Relaxed crystal structures

CaS2O3·6H2O (P-1), relaxed in r2SCAN+rVV10:
{"group": "P-1", "cell": {"a": 5.707, "b": 7.355, "c": 11.075, "alpha": 72.07, "beta": 80.67, "gamma": 87.53}, "sites": [["Ca", "2i", 0.0895, 0.3903, 0.2635], ["H", "2i", -0.0101, 0.7783, 0.0988], ["H", "2i", 0.0329, 0.0395, 0.6164], ["H", "2i", 0.0721, 0.3355, 0.5464], ["H", "2i", 0.1316, 0.9689, 0.7459], ["H", "2i", 0.1707, 0.7297, 0.4744], ["H", "2i", 0.1922, 0.6593, 0.931], ["H", "2i", 0.2624, 0.7804, 0.1029], ["H", "2i", 0.3035, 0.3869, -0.0071], ["H", "2i", 0.3587, 0.6645, 0.8034], ["H", "2i", 0.3576, 0.189, 0.0893], ["H", "2i", 0.4462, 0.0633, 0.3535], ["H", "2i", 0.4618, 0.2226, 0.416], ["S", "2i", 0.3788, 0.1003, 0.8537], ["S", "2i", 0.4453, 0.3014, 0.6803], ["O", "2i", -0.0007, 0.7335, 0.5014], ["O", "2i", 0.0335, 0.9304, 0.6938], ["O", "2i", 0.1371, 0.7068, 0.0886], ["O", "2i", 0.222, 0.5968, 0.8637], ["O", "2i", 0.2268, 0.4128, 0.6554], ["O", "2i", 0.3061, 0.3181, 0.0835], ["O", "2i", 0.358, 0.576, 0.321], ["O", "2i", 0.4352, 0.2013, 0.3367], ["O", "2i", 0.4859, 0.7981, 0.4182]]}

CaSO4·2H2O (C2/c), relaxed in r2SCAN+rVV10:
{"group": "I2/c", "cell": {"a": 5.647, "b": 15.019, "c": 6.392, "beta": 118.11}, "sites": [["Ca", "4e", 0.5, 0.0819, 0.25], ["S", "4e", 0, 0.0769, 0.75], ["O", "8f", 0.9669, 0.1327, 0.5464], ["O", "8f", 0.7563, 0.0212, 0.6634], ["O", "8f", 0.392, 0.1838, 0.4695], ["H", "8f", 0.2574, 0.1633, 0.5134], ["H", "8f", 0.4106, 0.2476, 0.4992]]}

Ca(HSO4)2·H2O (C2/c), relaxed in r2SCAN+rVV10:
{"group": "C2/c", "cell": {"a": 9.135, "b": 5.195, "c": 15.9, "beta": 93.98}, "sites": [["Ca", "4a", 0, 0, 0], ["S", "8f", 0.6912, 0.0279, 0.1151], ["O", "8f", 0.8431, 0.9385, 0.1094], ["O", "8f", 0.5848, 0.8569, 0.0721], ["O", "8f", 0.6751, 0.2954, 0.0891], ["O", "8f", 0.6616, 1.0263, 0.2103], ["O", "4e", 0, 0.1388, 0.25], ["H", "8f", 0.6109, 0.8611, 0.2249], ["H", "8f", 0.9575, 0.0294, 0.2046]]}

(H3O)Ca(HSO4)3 (R3c), relaxed in r2SCAN+rVV10:
{"group": "R3c", "cell": {"a": 9.256, "c": 20.957}, "sites": [["Ca", "6a", 0, 0, 0], ["S", "18b", 0.6915, 0.7192, 0.0855], ["O", "18b", 0.7542, 0.7152, 0.0216], ["O", "18b", 0.5152, 0.6646, 0.0871], ["O", "18b", 0.7417, 0.6411, 0.1344], ["O", "18b", 0.794, 0.9139, 0.0963], ["O", "6a", 0, 0, 0.7868], ["H", "18b", 0.7505, 0.946, 0.1342], ["H", "18b", 0.6935, 0.4496, 0.1323]]}

Ca(HSO4)2·H2O (C2), relaxed in r2SCAN+rVV10:
{"group": "I2", "cell": {"a": 8.42, "b": 5.123, "c": 9.843, "beta": 126.21}, "sites": [["Ca", "2a", 0, 0, 0], ["S", "4c", -0.0265, 0.4591, 0.2035], ["O", "4c", 0.8307, 0.3085, 0.0499], ["O", "4c", -0.038, 0.7368, 0.1708], ["O", "4c", 0.1693, 0.3446, 0.285], ["O", "4c", 0.9112, 0.4383, 0.3229], ["O", "2b", 0.5, 0.5197, 0], ["H", "4c", -0.0698, 0.2569, 0.371], ["H", "4c", 0.5962, 0.4075, 0.0031]]}

Ca(H2SO4)(SO4)·H2O (P-1), relaxed in r2SCAN+rVV10:
{"group": "P-1", "cell": {"a": 5.531, "b": 11.946, "c": 6.185, "alpha": 92.13, "beta": 116.63, "gamma": 84.53}, "sites": [["Ca", "2i", 0.4759, 0.1086, 0.2472], ["S", "2i", 0.9824, 0.0984, 0.7523], ["S", "2i", 0.2771, 0.3693, 0.4972], ["O", "2i", 0.9382, 0.1614, 0.5303], ["O", "2i", 1.0071, 0.1756, 0.9505], ["O", "2i", 0.7435, 0.0332, 0.6705], ["O", "2i", 0.2372, 0.0246, 0.8389], ["O", "2i", 0.3973, 0.2617, 0.4627], ["O", "2i", 1.0264, 0.3547, 0.5265], ["O", "2i", 0.1625, 0.4393, 0.261], ["O", "2i", 0.4589, 0.4346, 0.6964], ["O", "2i", 0.5712, 0.2421, 0.0336], ["H", "2i", 0.7222, 0.2241, 0.9927], ["H", "2i", 0.5252, 0.3219, 1.0074], ["H", "2i", 0.9927, 0.2657, 0.5364], ["H", "2i", 0.2941, 0.4941, 0.2727]]}

(H3O)2Ca(SO4)2 (C2), relaxed in r2SCAN+rVV10:
{"group": "C2", "cell": {"a": 11.26, "b": 6.14, "c": 6.307, "beta": 86.25}, "sites": [["Ca", "2a", 0, 0, 0], ["S", "2a", 0, 0.4935, 0], ["S", "2b", 0, -0.0122, 0.5], ["O", "4c", 0.0788, 0.3529, 0.1168], ["O", "4c", 0.0771, 0.6471, 0.8657], ["O", "4c", 0.0815, 0.86, 0.3539], ["O", "4c", 0.0751, 0.1173, 0.6379], ["O", "4c", 0.2014, 0.4538, 0.5816], ["H", "4c", 0.1571, 0.5428, 0.7026], ["H", "4c", 0.1534, 0.3147, 0.5762], ["H", "4c", 0.2859, 0.4144, 0.613]]}

Ca(HSO4)2·2H2O (P-1), relaxed in r2SCAN+rVV10:
{"group": "P-1", "cell": {"a": 5.917, "b": 5.381, "c": 7.099, "alpha": 104.16, "beta": 76.24, "gamma": 87.37}, "sites": [["Ca", "1a", 0, 0, 0], ["S", "2i", 0.4376, 0.3266, 0.2396], ["O", "2i", 0.283, 0.2376, 0.1137], ["O", "2i", 0.6809, 0.3184, 0.1324], ["O", "2i", 0.4178, 0.203, 0.4057], ["O", "2i", 0.3426, 0.6194, 0.3378], ["O", "2i", 0.947, 0.8692, 0.2921], ["H", "2i", 0.431, 0.7005, 0.438], ["H", "2i", 0.8188, 0.8438, 0.3976], ["H", "2i", 0.086, 0.7832, 0.3091]]}

Ca(HSO4)2·H2O (P2/c), relaxed in r2SCAN+rVV10:
{"group": "P2/c", "cell": {"a": 8.996, "b": 5.225, "c": 7.977, "beta": 107.16}, "sites": [["Ca", "2e", 0, 0.8841, 0.25], ["S", "4g", 0.213, 0.323, 0.4365], ["O", "4g", 0.2285, 0.1568, 0.2943], ["O", "4g", 0.193, 0.5918, 0.389], ["O", "4g", 0.0879, 0.2187, 0.4995], ["O", "4g", 0.369, 0.2982, 0.5845], ["O", "2f", 0.5, 0.3008, 0.25], ["H", "4g", 0.4135, 0.4705, 0.6318], ["H", "4g", 0.4176, 0.1941, 0.2708]]}

Ca(HSO4)2·H2O (C2/c), relaxed in r2SCAN+rVV10:
{"group": "C2/c", "cell": {"a": 14.025, "b": 6.802, "c": 7.943, "beta": 93.27}, "sites": [["Ca", "4a", 0, 0, 0], ["S", "8f", 0.8526, 0.6965, 0.2627], ["O", "8f", 0.906, 0.7791, 0.1269], ["O", "8f", 0.8672, 0.8105, 0.4175], ["O", "8f", 0.8712, 0.4869, 0.2874], ["O", "8f", 0.7448, 0.6977, 0.2069], ["O", "4e", 0, 0.2036, 0.25], ["H", "8f", 0.7135, 0.8301, 0.2085], ["H", "8f", 0.9461, 0.2968, 0.2457]]}
